Relaxed point defects in MgBeSn2P4 (I-4)

Each is one defect in a periodic cell, named by the atoms that it adds and removes. Nearby atoms may have rearranged, and its site needn't be the most stable one. Unless it was free, the lattice is the bulk crystal's, which may come from another functional.

One interstitial Sn atom (Be6Mg6P24Sn13, charge +4), loosely relaxed in r2SCAN:
49
Lattice="2.8063 -8.4188 -5.6701 2.8063 8.4188 -5.6701 8.4188 -2.8063 5.6701" pbc="T T T"
Be 5.766 -2.806 -8.551
Sn 8.439 -0.038 -8.495
P 4.442 -4.272 -7.27
P 6.858 -1.526 -7.189
P 4.39 1.632 -7.153
Mg 8.402 -2.804 -5.715
Sn 5.624 0.024 -5.663
Mg 2.802 2.845 -5.656
Mg 8.41 2.796 -5.679
Sn 5.666 -5.729 -5.477
Mg 2.808 -2.746 -5.388
P 9.588 -1.135 -4.275
P 7.168 -4.301 -4.156
P 4.096 4.373 -4.197
P 4.036 -6.924 -4.061
P 12.622 -4.296 -4.147
P 4.167 -1.232 -4.074
P 7.127 1.304 -4.138
Be 8.281 -5.61 -2.882
Sn 11.17 -2.411 -2.884
Be 8.394 0.056 -2.881
Sn 5.564 2.822 -2.881
Be 8.402 5.583 -2.865
Be 2.835 -5.572 -2.818
Sn 5.649 -2.815 -2.784
Be 2.829 -0.072 -2.789
Sn 11.212 -5.616 -2.621
P 7.142 -6.854 -1.553
P 9.588 -4.115 -1.642
P 9.728 1.216 -1.588
P 7.081 4.369 -1.592
P 9.63 -10.073 -1.463
P 4.102 -4.341 -1.525
P 1.554 -1.295 -1.512
P 7.207 -1.26 -1.522
P 4.015 1.325 -1.535
Sn 8.407 2.794 -0.255
Sn 8.429 -8.362 -0.058
Mg 5.525 -0.059 -0.112
Sn 2.858 -2.801 -0.008
Mg 0.093 0.008 -0.017
Sn 8.31 -2.747 0.149
P 9.948 -7.188 1.535
P 10.087 -1.656 1.483
P 4.382 -1.524 1.53
P 7.001 1.449 1.524
P 6.855 -4.132 1.565
Sn 8.455 -5.622 2.84
Sn 8.484 -0.368 2.851

One interstitial Sn atom (Be6Mg6P24Sn13, charge +2), loosely relaxed in r2SCAN:
49
Lattice="2.8063 -8.4188 -5.6701 2.8063 8.4188 -5.6701 8.4188 -2.8063 5.6701" pbc="T T T"
Be 5.757 -2.684 -8.437
P 4.485 1.443 -7.318
P 6.968 -1.488 -7.165
P 4.343 -4.114 -7.142
Mg 2.979 2.648 -5.919
Sn 5.69 -5.63 -5.654
Sn 5.65 -0.017 -5.654
Mg 2.8 -2.793 -5.647
Mg 8.399 -2.776 -5.604
Sn 11.151 0.012 -5.585
P 4.101 -6.859 -4.162
P 12.709 -4.311 -4.184
P 4.102 -1.276 -4.151
P 4.154 4.377 -4.226
P 9.734 -6.909 -4.082
P 7.198 -4.359 -4.117
P 9.651 -1.258 -4.063
P 7.187 1.272 -4.148
Be 2.857 -5.577 -2.889
Be 2.838 -0.011 -2.86
Sn 5.579 2.737 -2.886
Be 8.35 5.601 -2.906
Sn 5.654 -8.368 -2.845
Be 8.449 -5.621 -2.803
Sn 5.644 -2.81 -2.842
Sn 11.197 -2.811 -2.81
Be 8.384 -0.004 -2.796
P 6.943 4.456 -1.671
P 4.098 -4.342 -1.552
P 1.537 -1.225 -1.565
P 7.176 -6.865 -1.504
P 9.692 -4.342 -1.491
P 7.131 -1.257 -1.511
P 4.082 1.243 -1.542
P 9.65 1.334 -1.519
P 9.473 -10.158 -1.338
Sn 8.201 2.992 -0.174
Sn 2.876 -2.733 -0.093
Mg 5.62 -5.594 -0.012
Sn 8.389 -2.797 -0.006
Mg 0.053 -0.017 0.031
Mg 5.644 0.035 0.002
P 9.954 -7.15 1.537
P 6.865 -4.061 1.528
P 4.353 -1.486 1.497
Sn 9.925 1.34 1.454
P 9.939 -1.535 1.553
Sn 8.426 -5.582 2.816
Sn 8.197 -0.256 3.1

One interstitial Sn atom (Be6Mg6P24Sn13, charge +3, atomic moments summing to 0.6 μB), loosely relaxed in r2SCAN:
49
Lattice="2.8063 -8.4188 -5.6701 2.8063 8.4188 -5.6701 8.4188 -2.8063 5.6701" pbc="T T T"
Be 5.767 -2.68 -8.431
P 4.494 1.413 -7.328
P 4.327 -4.133 -7.172
P 6.961 -1.484 -7.161
Mg 3.01 2.648 -5.937
Sn 5.685 -5.643 -5.655
Mg 2.796 -2.79 -5.642
Mg 8.388 -2.774 -5.598
Sn 5.665 -0.018 -5.632
Sn 11.139 0.02 -5.58
P 4.091 -6.862 -4.165
P 12.702 -4.349 -4.207
P 4.102 -1.274 -4.152
P 4.153 4.398 -4.208
P 7.191 -4.366 -4.123
P 9.653 -1.268 -4.058
P 7.211 1.28 -4.135
Be 2.85 -5.578 -2.889
Be 2.854 0.012 -2.867
Sn 5.584 2.73 -2.883
Sn 5.643 -8.366 -2.845
Be 8.445 -5.621 -2.803
Sn 5.635 -2.822 -2.845
Sn 11.184 -2.832 -2.802
Be 8.387 -0.025 -2.781
P 6.946 4.473 -1.676
P 1.538 -1.203 -1.581
P 7.173 -6.868 -1.512
P 9.687 -4.355 -1.487
P 4.087 -4.348 -1.548
P 7.12 -1.268 -1.512
P 4.092 1.243 -1.534
P 9.643 1.342 -1.486
P 9.47 -10.143 -1.336
Sn 8.183 2.995 -0.183
Sn 2.876 -2.714 -0.116
Mg 5.628 -5.585 -0.015
Sn 8.389 -2.794 -0.018
Mg 0.059 -0.02 0.024
Mg 5.641 0.016 0.01
Sn 9.957 1.341 1.444
P 9.953 -7.154 1.538
P 6.88 -4.058 1.536
P 4.337 -1.498 1.508
P 9.918 -1.49 1.569
P 6.939 1.515 1.575
Sn 8.444 -5.576 2.819
Be 5.557 -2.814 2.761
Sn 8.184 -0.239 3.099

One interstitial Sn atom (Be6Mg6P24Sn13, charge +1, atomic moments summing to 0.5 μB), loosely relaxed in r2SCAN:
49
Lattice="2.8063 -8.4188 -5.6701 2.8063 8.4188 -5.6701 8.4188 -2.8063 5.6701" pbc="T T T"
Be 6.253 -2.581 -8.27
P 4.354 1.588 -7.177
P 7.206 -1.187 -7.117
P 5.033 -3.409 -6.648
Sn 11.177 -0.025 -5.675
Mg 8.383 2.766 -5.712
Sn 5.695 -5.584 -5.649
Mg 2.833 -2.788 -5.635
Mg 8.396 -2.813 -5.624
Sn 5.596 0.045 -5.641
P 4.058 -6.834 -4.216
P 12.698 -4.361 -4.154
P 7.224 -4.395 -4.08
P 9.671 -1.276 -4.116
P 4.049 -1.232 -4.117
P 7.159 1.263 -4.125
P 4.162 4.372 -4.148
Sn 5.766 -8.192 -2.933
Be 2.801 -5.603 -2.871
Be 8.51 -5.639 -2.873
Sn 5.614 -2.831 -2.895
Be 2.682 -0.031 -2.915
Sn 11.184 2.753 -2.893
Be 8.279 5.525 -2.913
Sn 11.232 -2.758 -2.796
Be 8.405 -0.029 -2.837
Sn 5.592 2.73 -2.83
P 4.074 -4.36 -1.576
P 9.785 -4.441 -1.6
P 1.48 -1.302 -1.596
P 7.143 -1.34 -1.575
P 3.907 1.279 -1.642
P 7.023 4.34 -1.566
P 7.268 -6.78 -1.522
P 9.672 1.245 -1.537
P 9.466 -10.194 -1.447
Mg 5.481 -0.064 -0.228
Sn 8.365 -2.989 -0.138
Sn 2.831 -2.77 -0.098
Sn 8.311 2.778 -0.108
Mg 0.026 -0.041 -0.027
Mg 11.165 -0.03 0.021
P 6.672 1.463 1.332
P 9.821 -1.696 1.389
P 9.958 -7.182 1.477
P 6.822 -4.136 1.487
P 4.334 -1.505 1.465
Sn 9.909 1.533 2.427
Sn 7.934 -0.419 2.566

P in place of one Mg atom (Be6Mg5P25Sn12, charge +3), relaxed in r2SCAN:
48
Lattice="2.8063 -8.4188 -5.6701 2.8063 8.4188 -5.6701 8.4188 -2.8063 5.6701" pbc="T T T"
Be 5.715 -2.743 -8.557
Sn 8.437 -0.099 -8.486
Be 5.504 2.778 -8.546
P 4.351 -3.971 -7.241
P 6.856 -1.54 -7.159
P 4.33 1.543 -7.196
Sn 5.626 -5.573 -5.787
P 2.82 -8.411 -5.665
Mg 8.364 -2.878 -5.65
Mg 2.818 2.818 -5.672
Sn 5.559 0.005 -5.636
Sn 11.182 0.003 -5.587
Sn 5.662 5.571 -5.584
P 3.994 -7.012 -4.317
P 12.864 -4.188 -4.312
P 9.618 -1.295 -4.155
P 7.153 1.267 -4.173
P 9.75 -6.855 -4.112
P 7.062 -4.409 -4.11
P 4.007 -1.265 -4.09
P 4.082 4.333 -4.13
Be 8.43 -5.62 -2.855
Be 8.374 -0.009 -2.859
Sn 5.633 2.783 -2.855
Sn 5.589 -2.782 -2.828
Sn 11.193 -2.726 -2.83
Be 2.78 0.084 -2.795
Sn 11.134 2.795 -2.834
Be 8.472 5.5 -2.805
P 7.181 -6.93 -1.575
P 4.026 -4.339 -1.582
P 9.698 -4.347 -1.57
P 7.135 -1.258 -1.53
P 9.678 1.216 -1.539
P 4.1 1.262 -1.521
P 7.128 4.341 -1.518
P 9.85 -10.039 -1.365
P 1.408 -1.175 -1.35
Mg 5.6 -5.632 -0.061
Sn 8.427 2.785 -0.081
Mg 11.212 -5.577 -0.007
Sn 8.432 -2.792 -0.034
Mg 5.651 0.028 0.018
P 9.943 -7.099 1.539
P 6.883 -4.089 1.483
P 9.978 -1.542 1.516
P 4.435 -1.549 1.567
Sn 8.528 0.028 2.813

P in place of one Mg atom (Be6Mg5P25Sn12, charge +1), loosely relaxed in r2SCAN:
48
Lattice="2.8063 -8.4188 -5.6701 2.8063 8.4188 -5.6701 8.4188 -2.8063 5.6701" pbc="T T T"
Sn 8.39 -0.087 -8.564
Be 5.524 2.733 -8.57
Be 5.68 -2.756 -8.546
P 4.334 -4.011 -7.248
P 6.874 -1.55 -7.181
P 4.323 1.549 -7.169
Sn 5.558 -5.628 -5.768
Mg 8.391 -2.845 -5.657
Sn 5.606 0.002 -5.654
Sn 11.12 0.075 -5.65
Mg 2.806 2.819 -5.629
P 3.933 -7.029 -4.292
P 7.072 -4.4 -4.178
P 12.822 -4.197 -4.164
P 9.724 -6.837 -4.148
P 4.054 -1.283 -4.139
P 9.631 -1.268 -4.136
P 7.158 1.275 -4.137
P 4.115 4.357 -4.145
Be 8.387 -5.615 -2.873
Sn 5.597 -2.827 -2.843
Sn 11.186 -2.751 -2.803
Be 2.836 0.014 -2.838
Be 8.399 0.007 -2.82
Sn 5.637 2.816 -2.828
Be 8.474 5.601 -2.784
P 7.071 -6.862 -1.61
P 4.103 -4.459 -1.602
P 9.644 -4.358 -1.545
P 7.13 -1.275 -1.525
P 4.094 1.267 -1.54
P 9.71 1.27 -1.512
P 7.161 4.367 -1.511
P 9.689 -9.879 -1.404
P 1.679 -1.291 -1.442
Mg 5.628 -5.616 0.009
Mg 11.198 -5.602 -0.017
Sn 2.922 -2.898 -0.001
Sn 8.41 -2.803 0.007
Mg 5.637 0.027 0.003
Sn 8.463 2.842 -0.025
P 11.183 5.577 -0.037
P 9.927 -7.135 1.521
P 4.427 -1.558 1.535
P 6.903 -4.078 1.57
P 9.954 -1.544 1.554
Sn 8.43 0.026 2.834
Sn 8.461 -5.587 2.89

P in place of one Mg atom (Be6Mg5P25Sn12, charge +2, atomic moments summing to 0.5 μB), loosely relaxed in r2SCAN:
48
Lattice="2.8063 -8.4188 -5.6701 2.8063 8.4188 -5.6701 8.4188 -2.8063 5.6701" pbc="T T T"
Be 5.698 -2.753 -8.55
Be 5.517 2.757 -8.556
Sn 8.416 -0.089 -8.523
P 4.342 -3.992 -7.243
P 6.864 -1.543 -7.17
P 4.327 1.545 -7.185
Sn 5.59 -5.599 -5.773
Mg 8.38 -2.858 -5.657
Mg 2.81 2.815 -5.651
Sn 5.578 0.001 -5.643
Sn 11.153 0.045 -5.621
Sn 5.697 5.541 -5.625
P 3.964 -7.021 -4.297
P 12.848 -4.197 -4.236
P 7.153 1.266 -4.155
P 9.739 -6.842 -4.134
P 7.071 -4.4 -4.146
P 4.024 -1.273 -4.109
P 9.629 -1.28 -4.15
P 4.097 4.341 -4.137
Be 8.41 -5.616 -2.866
Sn 5.594 -2.804 -2.838
Sn 11.193 -2.739 -2.825
Be 2.801 0.049 -2.809
Be 8.387 -0.006 -2.841
Sn 5.636 2.798 -2.843
Sn 11.195 2.811 -2.805
Be 8.471 5.554 -2.798
P 7.125 -6.89 -1.593
P 4.067 -4.4 -1.593
P 9.677 -4.352 -1.56
P 7.134 -1.27 -1.526
P 9.69 1.239 -1.525
P 4.096 1.266 -1.528
P 7.144 4.355 -1.518
P 9.756 -9.944 -1.394
P 1.544 -1.244 -1.388
Sn 8.448 2.818 -0.055
Mg 5.611 -5.627 -0.025
Mg 11.206 -5.59 -0.011
Sn 8.424 -2.8 -0.013
Mg 5.645 0.028 0.01
P 9.938 -7.116 1.534
P 6.892 -4.084 1.525
P 9.964 -1.543 1.538
P 4.431 -1.552 1.551
Sn 8.474 0.028 2.825
P 8.411 -2.82 5.65

P in place of one Be atom (Be5Mg6P25Sn12, charge +3), relaxed in r2SCAN:
48
Lattice="2.8063 -8.4188 -5.6701 2.8063 8.4188 -5.6701 8.4188 -2.8063 5.6701" pbc="T T T"
Be 5.6 -2.8 -8.51
P 5.614 2.806 -8.499
Sn 8.473 -0.061 -8.431
P 4.33 -4.06 -7.225
P 6.867 -1.549 -7.189
P 4.331 1.55 -7.183
Sn 5.64 -5.531 -5.714
Mg 2.878 -2.77 -5.704
Mg 8.422 -2.823 -5.67
Sn 11.22 -0.109 -5.714
Sn 5.695 -0.005 -5.624
Mg 8.453 2.728 -5.634
Sn 5.525 5.636 -5.622
P 12.77 -4.356 -4.152
P 4.07 -6.882 -4.147
P 7.165 -4.361 -4.126
P 9.674 -1.271 -4.134
P 4.063 -1.235 -4.15
P 7.155 1.289 -4.091
P 4.053 4.337 -4.105
Sn 11.179 -2.869 -2.904
Sn 5.67 -2.752 -2.912
Be 8.405 5.583 -2.861
Be 8.452 -5.633 -2.846
Be 2.806 0.031 -2.843
Be 8.411 -0.004 -2.83
Sn 5.6 2.816 -2.792
Sn 11.164 2.854 -2.767
P 9.706 -9.984 -1.589
P 7.188 -6.883 -1.51
P 9.681 -4.364 -1.502
P 4.09 -4.341 -1.51
P 7.145 -1.264 -1.514
P 1.547 -1.244 -1.532
P 4.049 1.258 -1.501
P 9.669 1.258 -1.522
P 7.15 4.36 -1.524
Sn 8.425 -2.799 -0.006
Mg 5.61 0.011 -0.004
Mg 11.185 0.066 0.037
Sn 8.394 2.807 -0.005
Mg 11.157 5.586 -0.037
P 9.97 -7.149 1.516
P 6.874 -4.075 1.49
P 4.355 -1.552 1.499
P 9.974 -1.549 1.505
P 6.879 1.53 1.518
Sn 8.433 0.001 2.79

P in place of one Be atom (Be5Mg6P25Sn12, charge +1), loosely relaxed in r2SCAN:
48
Lattice="2.8063 -8.4188 -5.6701 2.8063 8.4188 -5.6701 8.4188 -2.8063 5.6701" pbc="T T T"
Mg 5.633 -0.013 -11.276
Be 5.603 -2.824 -8.46
P 6.928 -1.567 -7.207
P 4.35 1.57 -7.196
P 4.329 -4.1 -7.144
Mg 2.806 -2.793 -5.653
Sn 5.722 0.005 -5.696
Sn 5.527 5.608 -5.69
Sn 5.63 -5.645 -5.644
Mg 8.417 -2.817 -5.643
P 4.087 -1.227 -4.189
P 7.168 -4.372 -4.123
P 12.76 -4.371 -4.116
P 9.689 -1.254 -4.136
P 7.171 1.306 -4.139
P 4.049 4.337 -4.117
P 4.245 -7.04 -4.032
P 2.772 -5.611 -2.988
Sn 5.817 -8.594 -2.889
Sn 5.633 -2.776 -2.916
Sn 11.196 -2.833 -2.876
Be 2.806 0.013 -2.854
Be 8.439 -5.638 -2.81
Be 8.424 0.028 -2.85
Sn 5.612 2.812 -2.818
Be 8.415 5.594 -2.759
P 4.032 -4.373 -1.574
P 7.143 -1.241 -1.572
P 9.72 -9.974 -1.474
P 7.195 -6.927 -1.516
P 9.677 -4.335 -1.491
P 1.508 -1.22 -1.54
P 4.074 1.252 -1.524
P 9.66 1.316 -1.54
P 7.137 4.34 -1.489
Mg 5.621 -5.671 -0.058
Sn 8.455 -8.416 0.04
Sn 8.38 -2.764 -0.013
Mg 5.618 -0.016 -0.009
Mg 11.188 0.077 -0.016
Sn 8.389 2.786 0.03
P 6.695 -3.94 1.434
P 4.493 -1.727 1.436
P 9.962 -1.531 1.499
P 9.819 -6.966 1.637
P 6.866 1.505 1.554
Sn 8.231 -5.429 2.791
Sn 8.427 -0.019 2.848

P in place of one Be atom (Be5Mg6P25Sn12, charge +2, atomic moments summing to 0.5 μB), relaxed in r2SCAN:
48
Lattice="2.8063 -8.4188 -5.6701 2.8063 8.4188 -5.6701 8.4188 -2.8063 5.6701" pbc="T T T"
Be 5.602 -2.809 -8.485
P 4.332 -4.078 -7.187
P 6.9 -1.556 -7.198
P 4.339 1.559 -7.185
Sn 5.634 -5.588 -5.681
Mg 2.843 -2.783 -5.681
Mg 8.422 -2.821 -5.659
Sn 11.235 -0.052 -5.678
Sn 5.708 -0.002 -5.658
Mg 8.444 2.737 -5.675
Sn 5.529 5.625 -5.654
P 4.076 -1.233 -4.168
P 4.16 -6.972 -4.097
P 7.166 -4.367 -4.126
P 12.765 -4.361 -4.133
P 9.681 -1.263 -4.134
P 7.162 1.296 -4.112
P 4.054 4.34 -4.11
P 2.793 -5.612 -2.898
Sn 11.185 -2.85 -2.887
Sn 5.651 -2.767 -2.911
Sn 5.735 -8.529 -2.823
Be 8.445 -5.637 -2.83
Be 2.806 0.022 -2.849
Be 8.419 0.012 -2.839
Sn 5.606 2.814 -2.803
Sn 11.107 2.917 -2.822
Be 8.408 5.587 -2.822
P 9.707 -9.98 -1.536
P 7.188 -6.901 -1.517
P 4.065 -4.358 -1.532
P 9.679 -4.351 -1.499
P 7.144 -1.251 -1.543
P 1.529 -1.234 -1.537
P 4.062 1.254 -1.513
P 9.668 1.285 -1.53
P 7.146 4.351 -1.51
Sn 8.403 -2.783 -0.012
Mg 5.614 -0.002 -0.006
Mg 11.186 0.072 0.016
Sn 8.394 2.799 0.01
Mg 11.195 5.591 0.006
P 6.792 -4.011 1.468
P 4.418 -1.631 1.475
P 9.967 -1.541 1.503
P 6.876 1.52 1.534
P 9.884 -7.053 1.57
Sn 8.429 -0.008 2.822

Mg in place of one P atom (Be6Mg7P23Sn12, charge +1), loosely relaxed in r2SCAN:
48
Lattice="2.8063 -8.4188 -5.6701 2.8063 8.4188 -5.6701 8.4188 -2.8063 5.6701" pbc="T T T"
Be 5.642 -2.783 -8.546
Sn 8.399 -0.125 -8.48
Be 4.975 3.39 -7.967
P 4.332 -4.036 -7.34
P 4.474 1.449 -7.303
P 6.931 -1.703 -7.112
Sn 5.284 -5.785 -5.82
Sn 5.722 -0.074 -5.656
Sn 11.219 -0.077 -5.662
Mg 2.867 2.762 -5.698
Mg 8.374 -3.016 -5.573
P 6.931 -4.568 -4.172
P 12.889 -4.236 -4.197
P 4.055 -1.279 -4.227
P 9.656 -1.328 -4.151
P 4.1 4.33 -4.166
P 7.182 1.276 -4.139
Mg 3.986 -6.372 -3.337
Be 8.374 -5.682 -2.886
Sn 11.207 -2.853 -2.895
Sn 5.606 -2.809 -2.935
Be 2.853 0.009 -2.913
Be 8.434 -0.014 -2.853
Sn 5.637 2.81 -2.819
P 9.647 -4.384 -1.586
P 1.645 -1.27 -1.551
P 7.12 -1.279 -1.575
P 4.047 1.273 -1.578
P 9.758 1.257 -1.551
P 9.771 -9.957 -1.524
P 7.196 -6.976 -1.526
P 4.079 -4.349 -1.527
P 7.189 4.342 -1.509
Mg 11.242 -5.626 -0.105
Sn 8.417 -2.807 -0.06
Mg 5.591 0.026 -0.051
Mg 0.207 0.115 -0.067
Mg 5.681 -5.679 -0.02
Sn 8.518 2.828 -0.02
Sn 2.854 -2.769 0.081
P 6.902 1.568 1.437
P 9.954 -7.12 1.503
P 6.871 -4.056 1.487
P 9.959 -1.553 1.468
P 4.446 -1.542 1.559
Sn 8.408 0.031 2.744
Sn 8.408 -5.531 2.824
Be 5.663 -2.83 2.862

Mg in place of one P atom (Be6Mg7P23Sn12, charge +3), loosely relaxed in r2SCAN:
48
Lattice="2.8063 -8.4188 -5.6701 2.8063 8.4188 -5.6701 8.4188 -2.8063 5.6701" pbc="T T T"
Be 5.63 -2.841 -8.528
Sn 8.669 -0.26 -8.444
Be 4.915 3.439 -7.979
P 4.442 1.469 -7.323
P 4.351 -4.109 -7.206
P 6.888 -1.548 -7.227
Sn 5.543 -5.738 -5.699
Mg 8.396 -2.907 -5.661
Sn 11.202 -0.074 -5.66
Mg 2.835 2.778 -5.698
Sn 5.685 0.008 -5.626
Sn 5.605 5.607 -5.627
P 4.07 -1.261 -4.211
P 9.638 -1.304 -4.161
P 7.052 -4.443 -4.148
P 12.83 -4.312 -4.138
P 7.185 1.297 -4.126
P 4.084 4.31 -4.147
Mg 3.808 -6.512 -3.261
Be 8.429 -5.638 -2.89
Sn 11.169 -2.854 -2.892
Sn 5.609 -2.773 -2.901
Be 2.849 0.014 -2.901
Be 8.434 0.002 -2.855
Sn 5.632 2.81 -2.808
Be 8.482 5.569 -2.797
P 9.735 -9.928 -1.55
P 7.174 -6.915 -1.561
P 4.045 -4.354 -1.577
P 9.662 -4.374 -1.559
P 1.627 -1.294 -1.584
P 7.155 -1.272 -1.581
P 4.08 1.228 -1.55
P 9.742 1.263 -1.558
P 7.182 4.345 -1.518
Mg 11.25 -5.599 -0.074
Sn 8.43 -2.789 -0.053
Mg 5.685 0.039 -0.062
Mg 5.619 -5.637 -0.025
Sn 8.482 2.805 -0.025
P 4.504 -1.616 1.435
P 9.931 -7.11 1.463
P 6.866 -4.046 1.458
P 9.978 -1.554 1.484
P 6.923 1.558 1.487
Sn 8.373 -5.544 2.798
Sn 8.45 0.016 2.764
Mg 8.413 -2.922 5.499

Mg in place of one P atom (Be6Mg7P23Sn12, charge -1), loosely relaxed in r2SCAN:
48
Lattice="2.8063 -8.4188 -5.6701 2.8063 8.4188 -5.6701 8.4188 -2.8063 5.6701" pbc="T T T"
Be 5.641 -2.757 -8.586
Sn 8.39 -0.129 -8.549
P 4.446 -4.049 -7.33
P 4.433 1.562 -7.284
P 6.879 -1.662 -7.116
Sn 11.179 -0.139 -5.759
Mg 2.859 -3.033 -5.698
Sn 5.594 -0.059 -5.656
Mg 2.826 2.808 -5.702
Mg 8.384 2.774 -5.722
Sn 5.452 -5.718 -5.634
Mg 8.423 -2.891 -5.625
P 9.714 -6.817 -4.153
P 12.844 -4.184 -4.204
P 7.129 1.256 -4.154
P 4.101 4.37 -4.197
P 7.14 -4.402 -4.131
P 4 -1.332 -4.149
P 9.649 -1.3 -4.115
Mg 3.822 -6.452 -3.195
Sn 5.656 -2.787 -2.879
Be 8.415 -5.623 -2.812
Sn 11.216 -2.827 -2.821
Be 2.818 0.023 -2.806
Be 8.412 0.012 -2.814
Sn 5.609 2.822 -2.832
Be 2.027 -4.713 -2.734
P 3.947 -4.271 -1.623
P 7.169 4.362 -1.553
P 7.132 -6.942 -1.543
P 9.719 -4.414 -1.463
P 7.162 -1.277 -1.49
P 4.099 1.298 -1.536
P 9.672 1.294 -1.492
P 1.498 -1.042 -1.38
Mg 11.161 -10.807 0.001
Sn 8.436 -2.853 0.03
Sn 2.794 -2.67 0.018
Mg 5.625 0.047 0.008
Sn 8.461 2.87 0.003
P 10.62 -8.149 0.911
P 6.987 -4.255 1.522
P 4.447 -1.597 1.528
P 9.984 -1.539 1.511
Be 5.667 -2.971 2.709
Sn 8.432 0.029 2.801
Sn 8.637 -5.685 2.974
P 6.795 -1.596 3.916

Mg in place of one P atom (Be6Mg7P23Sn12, charge -3), loosely relaxed in r2SCAN:
48
Lattice="2.8063 -8.4188 -5.6701 2.8063 8.4188 -5.6701 8.4188 -2.8063 5.6701" pbc="T T T"
Be 5.561 -2.752 -8.559
Sn 8.253 -0.008 -8.539
Be 4.858 2.803 -8.05
P 4.277 -3.991 -7.312
P 6.865 -1.673 -7.134
P 4.096 1.206 -6.979
Sn 5.462 -5.831 -6.031
Sn 11.233 -0.24 -5.733
Mg 8.283 -3.018 -5.571
Mg 2.904 -7.831 -5.488
Sn 5.601 -0.204 -5.522
P 12.852 -4.169 -4.231
P 7.237 1.247 -4.222
P 4.062 4.415 -4.165
P 6.896 -4.558 -4.108
P 9.645 -1.397 -4.144
P 4.059 -1.478 -4.016
Mg 4.607 -5.739 -3.431
Sn 5.716 2.866 -2.977
Be 8.347 -5.697 -2.865
Be 2.883 0 -2.86
Be 8.632 0.133 -2.875
Sn 11.102 -3.026 -2.794
Sn 5.706 -2.815 -2.432
P 4.25 1.291 -1.736
P 9.959 1.458 -1.708
P 7.154 4.405 -1.563
P 7.155 -7 -1.506
P 7.406 -0.968 -1.539
P 3.601 -4.625 -1.37
P 9.573 -4.529 -1.427
P 1.516 -0.928 -1.387
Mg 5.589 -5.575 -0.101
Sn 2.716 -2.67 -0.05
Sn 8.392 -2.718 -0.057
Mg 5.673 0.071 -0.06
Sn 8.583 2.875 -0.138
Mg 11.176 0.066 -0.003
Mg 11.103 -5.91 0.222
P 10.569 -8.257 1.215
P 6.799 -3.987 1.413
P 6.937 1.647 1.422
P 4.319 -1.461 1.468
P 9.977 -1.525 1.514
Sn 8.719 -5.337 2.579
Be 5.562 -2.773 2.685
Sn 8.38 0.032 2.746
P 6.875 -1.631 3.956

Mg in place of one P atom (Be6Mg7P23Sn12, charge +2, atomic moments summing to 0.5 μB), loosely relaxed in r2SCAN:
48
Lattice="2.8063 -8.4188 -5.6701 2.8063 8.4188 -5.6701 8.4188 -2.8063 5.6701" pbc="T T T"
Be 5.628 -2.821 -8.54
Sn 8.525 -0.206 -8.451
Be 4.953 3.398 -7.986
P 4.328 -4.073 -7.279
P 4.475 1.451 -7.323
P 6.9 -1.655 -7.156
Sn 5.41 -5.757 -5.764
Sn 11.208 -0.071 -5.659
Mg 2.861 2.763 -5.709
Mg 8.395 -2.968 -5.611
Sn 5.702 -0.041 -5.643
Sn 5.625 5.635 -5.608
P 6.987 -4.504 -4.163
P 12.86 -4.281 -4.172
P 4.054 -1.27 -4.222
P 9.65 -1.318 -4.154
P 4.091 4.316 -4.16
P 7.184 1.28 -4.137
Mg 3.984 -6.404 -3.275
Be 8.397 -5.664 -2.891
Sn 11.196 -2.856 -2.898
Sn 5.604 -2.786 -2.923
Be 2.845 0.013 -2.912
Be 8.435 -0.007 -2.854
Sn 5.637 2.808 -2.82
Be 8.476 5.582 -2.796
P 9.65 -4.377 -1.579
P 1.63 -1.268 -1.561
P 7.134 -1.274 -1.58
P 4.059 1.254 -1.572
P 9.751 1.257 -1.554
P 9.753 -9.939 -1.532
P 7.18 -6.942 -1.54
P 4.063 -4.345 -1.548
P 7.188 4.339 -1.516
Mg 11.234 -5.613 -0.091
Sn 8.418 -2.799 -0.059
Mg 0.108 0.022 -0.093
Mg 5.628 0.032 -0.061
Mg 5.653 -5.652 -0.012
Sn 8.502 2.811 -0.024
P 9.932 -7.107 1.486
P 6.869 -4.046 1.481
P 4.471 -1.579 1.501
P 9.966 -1.551 1.468
P 6.905 1.561 1.455
Sn 8.421 0.021 2.747
Sn 8.39 -5.531 2.819

Mg in place of one P atom (Be6Mg7P23Sn12, charge -2, atomic moments summing to 0.5 μB), loosely relaxed in r2SCAN:
48
Lattice="2.8063 -8.4188 -5.6701 2.8063 8.4188 -5.6701 8.4188 -2.8063 5.6701" pbc="T T T"
Be 5.572 -2.775 -8.616
Sn 8.227 -0.16 -8.635
Be 5.281 3.032 -8.167
P 4.302 -4.034 -7.41
P 6.81 -1.693 -7.137
P 4.244 1.473 -7.086
Sn 5.396 -5.78 -5.958
Sn 5.557 -0.104 -5.653
Mg 8.393 -2.855 -5.622
Mg 8.444 2.766 -5.635
Mg 2.842 -7.934 -5.524
P 2.6 -5.535 -4.549
P 6.982 -4.383 -4.183
P 12.817 -4.186 -4.215
P 3.916 -1.371 -4.187
P 7.139 1.199 -4.183
P 4.082 4.393 -4.214
P 9.678 -1.3 -4.121
Mg 5.011 -5.881 -3.213
Be 8.301 -5.633 -2.858
Be 2.767 0.012 -2.861
Sn 5.649 2.843 -2.927
Sn 11.162 -2.873 -2.807
Sn 5.554 -2.735 -2.846
Be 8.425 -0.023 -2.823
P 4.156 1.278 -1.708
P 9.576 -9.953 -1.612
P 6.992 -6.941 -1.632
P 9.709 1.321 -1.579
P 9.641 -4.485 -1.458
P 7.131 -1.269 -1.509
P 7.124 4.373 -1.549
P 4.009 -4.276 -1.417
P 1.461 -1.021 -1.402
Sn 8.481 2.865 -0.056
Sn 8.358 -2.877 0.012
Sn 2.757 -2.604 0.021
Mg 11.13 0.036 0.015
Mg 5.568 0.057 -0.028
Sn 8.535 -8.33 0.1
Mg 11.159 -5.987 0.068
P 6.849 1.629 1.445
P 4.403 -1.542 1.549
P 9.883 -1.538 1.5
P 6.87 -4.126 1.573
Sn 8.659 -5.654 2.741
Be 5.611 -2.843 2.789
Sn 8.296 0.005 2.766
